Relaxed structures: F-43m ScNiBi(110) on I-42d CuGaSe2(110)

3 cells of ScNiBi(110) on 2 of CuGaSe2(110), with [1-1-2] along [1-10]; the film is strained by +4.3% and +2.9% in the plane and −2.3% along its normal. The learned potential PET-MAD placed the film on the substrate, for up to three pairs of terminations. DFT then relaxed up to 6 Å on each side of the interface, with the rest of the substrate held and the rest of the film rigid, and the same atoms of each slab alone.

The interface (33 Bi, 24 Cu, 24 Ga, 33 Ni, 33 Sc and 48 Se atoms), relaxed in r2SCAN+rVV10:
195
Lattice="4.6083 6.4309 0 -8.9742 6.4309 0 0 0 60.48" pbc="T T F"
Se -3.401 2.473 7.292
Se -5.584 8.904 7.292
Se -7.938 5.701 7.633
Se -1.146 5.7 7.633
Cu -1.494 3.41 8.237
Ga -5.898 6.819 8.212
Ga 0.893 6.819 8.212
Cu -3.676 9.841 8.237
Cu -6.474 9.459 9.433
Cu 0.317 9.459 9.433
Se 0.098 2.423 9.646
Se -4.485 5.522 9.642
Se 2.306 5.522 9.642
Ga -2.25 6.434 9.631
Ga 4.541 6.435 9.631
Se -2.085 8.853 9.646
Ga -1.067 3.226 11.601
Se -7.863 5.647 11.621
Se -1.071 5.647 11.621
Cu -5.586 6.423 11.587
Cu 1.205 6.423 11.587
Se -5.537 8.832 11.577
Se 1.254 8.832 11.577
Ga -3.25 9.657 11.601
Cu 0 0 13.58
Se 0.021 2.399 13.595
Ga -4.487 3.215 13.58
Ga 2.304 3.215 13.58
Se -4.448 5.639 13.565
Se 2.343 5.639 13.565
Cu -2.183 6.431 13.58
Se -2.161 8.83 13.595
Se -1.07 5.615 15.543
Se -3.253 12.045 15.543
Se -3.356 2.424 15.573
Cu -1.091 3.215 15.558
Ga -5.579 6.431 15.558
Ga 1.213 6.431 15.558
Se -5.539 8.855 15.573
Cu -3.274 9.646 15.558
Ga 0 0 17.536
Se 0.039 2.424 17.521
Cu -4.487 3.215 17.536
Cu 2.304 3.215 17.536
Ga -2.183 6.431 17.536
Se -2.144 8.855 17.521
Se -4.466 5.615 17.551
Se 2.326 5.615 17.551
Ga -1.091 3.215 19.514
Se -7.843 5.639 19.529
Se -1.052 5.639 19.529
Cu -5.579 6.431 19.514
Cu 1.213 6.431 19.514
Se -5.557 8.83 19.499
Se 1.234 8.83 19.499
Ga -3.274 9.646 19.514
Cu 0 0 21.492
Se 0.021 2.399 21.507
Ga -4.487 3.215 21.492
Ga 2.304 3.215 21.492
Se -4.448 5.639 21.476
Se 2.343 5.639 21.476
Cu -2.183 6.431 21.492
Se -2.161 8.83 21.507
Se -3.356 2.424 23.485
Cu -1.091 3.215 23.47
Se -1.07 5.615 23.454
Ga -5.579 6.431 23.47
Ga 1.213 6.431 23.47
Se -5.539 8.855 23.485
Cu -3.274 9.646 23.47
Se -3.253 12.045 23.454
Se 0.075 2.408 25.35
Cu 0.018 9.682 25.342
Se 2.361 5.62 25.436
Se -4.454 5.627 25.498
Ga -8.907 6.422 25.493
Ga -2.181 6.453 25.455
Se -2.199 8.867 25.476
Cu -6.66 9.658 25.457
Ga -1.12 3.211 27.275
Cu 1.159 6.677 27.256
Se -3.456 2.631 27.421
Se -1.025 5.662 27.435
Se -5.622 8.747 27.397
Se -7.66 5.6 27.468
Ga -3.384 9.621 27.479
Cu -5.367 6.352 27.66
Se 2.592 5.664 28.945
Se -0.048 2.528 29.252
Cu -8.846 6.592 29.306
Ga -6.566 9.643 29.504
Cu -2.016 6.131 29.629
Ga 1.22 7.819 29.595
Se -2.631 8.568 29.554
Se -4.354 5.565 29.742
Sc -4.651 7.965 31.369
Sc -3.117 3.93 31.466
Bi -0.224 5.063 31.585
Sc 2.738 5.842 31.571
Bi -7.638 6.973 31.7
Ni 2.193 3.097 31.773
Ni -5.499 5.409 31.802
Ni 0.636 7.667 31.757
Bi -1.381 9.308 31.914
Sc 0.529 2.766 33.73
Ni -3.152 8.621 33.743
Ni -1.707 4.389 33.752
Bi -3.921 5.996 33.796
Ni 4.333 6.501 33.785
Sc -0.925 7.003 33.836
Bi 2.177 8.152 33.777
Bi -5.347 10.238 33.775
Sc -2.446 11.35 33.86
Ni 2.057 3.29 35.925
Sc -3.212 3.828 35.902
Bi -0.153 4.901 35.92
Ni -5.467 5.45 35.942
Sc 2.832 5.968 35.896
Bi -7.689 7.084 35.922
Ni 0.61 7.577 35.936
Sc -4.682 8.115 35.907
Bi -1.609 9.197 35.917
Sc 0.547 2.762 38.048
Ni -1.703 4.366 38.047
Bi -3.916 5.99 38.048
Ni 4.36 6.51 38.047
Sc -0.909 7.049 38.048
Bi 2.148 8.134 38.048
Ni -3.159 8.653 38.047
Bi -5.371 10.277 38.048
Sc -2.364 11.336 38.048
Ni 2.056 3.294 40.187
Sc -3.213 3.833 40.189
Bi -0.156 4.918 40.188
Ni -5.463 5.438 40.187
Sc 2.851 5.977 40.189
Bi -7.675 7.062 40.188
Ni 0.601 7.582 40.187
Sc -4.668 8.121 40.189
Bi -1.612 9.205 40.188
Sc 0.547 2.762 42.329
Ni -1.703 4.366 42.328
Bi -3.916 5.99 42.329
Ni 4.36 6.51 42.328
Sc -0.909 7.049 42.329
Bi 2.148 8.134 42.329
Ni -3.159 8.653 42.328
Bi -5.371 10.277 42.329
Sc -2.364 11.336 42.329
Ni 2.056 3.294 44.469
Sc -3.213 3.833 44.47
Bi -0.156 4.918 44.47
Ni -5.463 5.438 44.469
Sc 2.851 5.977 44.47
Bi -7.675 7.062 44.47
Ni 0.601 7.582 44.469
Sc -4.668 8.121 44.47
Bi -1.612 9.205 44.47
Sc 0.547 2.762 46.61
Ni -1.703 4.366 46.609
Bi -3.916 5.99 46.61
Ni 4.36 6.51 46.609
Sc -0.909 7.049 46.61
Bi 2.148 8.134 46.61
Ni -3.159 8.653 46.609
Bi -5.371 10.277 46.61
Sc -2.364 11.336 46.61
Ni 2.05 3.294 48.72
Sc -3.216 3.835 48.728
Bi -0.155 4.918 48.746
Ni -5.469 5.438 48.72
Sc 2.847 5.979 48.728
Bi -7.674 7.062 48.746
Ni 0.594 7.581 48.72
Sc -4.671 8.122 48.728
Bi -1.61 9.206 48.746
Sc 0.547 2.763 50.926
Ni -1.7 4.37 50.894
Bi -3.899 5.998 50.855
Ni 4.363 6.514 50.894
Sc -0.908 7.05 50.926
Bi 2.164 8.141 50.855
Ni -3.156 8.657 50.894
Bi -5.355 10.285 50.855
Sc -2.363 11.337 50.926
Ni 1.969 3.264 52.817
Ni -5.55 5.407 52.817
Ni 0.514 7.551 52.817
Sc -3.355 3.789 52.864
Sc 2.708 5.933 52.864
Sc -4.81 8.077 52.864
Bi -0.194 4.906 53.185
Bi -7.713 7.05 53.185
Bi -1.65 9.193 53.185

The strained slab of F-43m ScNiBi(110) alone (33 Bi, 33 Ni and 33 Sc atoms), relaxed in r2SCAN+rVV10:
99
Lattice="4.6083 6.4309 0 -8.9742 6.4309 0 0 0 35.84" pbc="T T F"
Bi -0.177 4.893 7.072
Bi -7.695 7.037 7.072
Bi -1.632 9.181 7.072
Sc -3.305 3.785 7.415
Sc 2.759 5.928 7.415
Sc -4.76 8.071 7.415
Ni 2.056 3.274 7.463
Ni -5.463 5.418 7.463
Ni 0.601 7.562 7.463
Sc 0.604 2.757 9.332
Sc -0.852 7.044 9.332
Sc -2.307 11.332 9.333
Bi -2.373 1.712 9.406
Ni -1.692 4.349 9.365
Bi -3.828 5.999 9.407
Ni 4.372 6.492 9.365
Ni -3.147 8.636 9.365
Bi -5.283 10.287 9.406
Ni 2.122 3.297 11.523
Sc -3.172 3.828 11.519
Bi -0.104 4.913 11.492
Ni -5.397 5.441 11.523
Sc 2.892 5.972 11.519
Bi -7.623 7.057 11.492
Ni 0.667 7.585 11.523
Sc -4.627 8.116 11.519
Bi -1.559 9.2 11.492
Sc 0.611 2.764 13.639
Ni -1.639 4.368 13.638
Bi -3.851 5.992 13.639
Ni 4.425 6.512 13.638
Sc -0.844 7.051 13.639
Bi 2.212 8.136 13.639
Ni -3.094 8.655 13.638
Bi -5.306 10.279 13.639
Sc -2.299 11.338 13.639
Ni 2.121 3.296 15.779
Sc -3.148 3.835 15.78
Bi -0.092 4.92 15.78
Ni -5.398 5.44 15.779
Sc 2.915 5.979 15.78
Bi -7.611 7.064 15.78
Ni 0.665 7.584 15.779
Sc -4.604 8.123 15.78
Bi -1.547 9.207 15.78
Sc 0.611 2.764 17.92
Ni -1.639 4.368 17.919
Bi -3.851 5.992 17.92
Ni 4.425 6.512 17.919
Sc -0.844 7.051 17.92
Bi 2.212 8.136 17.92
Ni -3.094 8.655 17.919
Bi -5.306 10.279 17.92
Sc -2.299 11.338 17.92
Ni 2.121 3.296 20.06
Sc -3.148 3.835 20.061
Bi -0.092 4.92 20.061
Ni -5.398 5.44 20.06
Sc 2.915 5.979 20.061
Bi -7.611 7.064 20.061
Ni 0.665 7.584 20.06
Sc -4.604 8.123 20.061
Bi -1.547 9.207 20.061
Sc 0.611 2.764 22.201
Ni -1.639 4.368 22.2
Bi -3.851 5.992 22.201
Ni 4.425 6.512 22.2
Sc -0.844 7.051 22.201
Bi 2.212 8.136 22.201
Ni -3.094 8.655 22.2
Bi -5.306 10.279 22.201
Sc -2.299 11.338 22.201
Ni 2.114 3.296 24.311
Sc -3.152 3.837 24.32
Bi -0.09 4.92 24.338
Ni -5.405 5.44 24.311
Sc 2.912 5.981 24.32
Bi -7.609 7.064 24.338
Ni 0.659 7.583 24.311
Sc -4.607 8.124 24.32
Bi -1.546 9.207 24.338
Bi -2.38 1.712 26.446
Bi -3.835 6 26.446
Bi -5.29 10.287 26.446
Sc 0.612 2.765 26.517
Ni -1.636 4.372 26.485
Ni 4.428 6.516 26.485
Sc -0.843 7.052 26.517
Ni -3.091 8.659 26.485
Sc -2.298 11.339 26.517
Ni 2.034 3.266 28.408
Ni -5.485 5.409 28.408
Ni 0.579 7.553 28.408
Sc -3.29 3.791 28.455
Sc 2.773 5.935 28.455
Sc -4.746 8.079 28.455
Bi -0.13 4.908 28.776
Bi -7.649 7.051 28.776
Bi -1.585 9.195 28.776
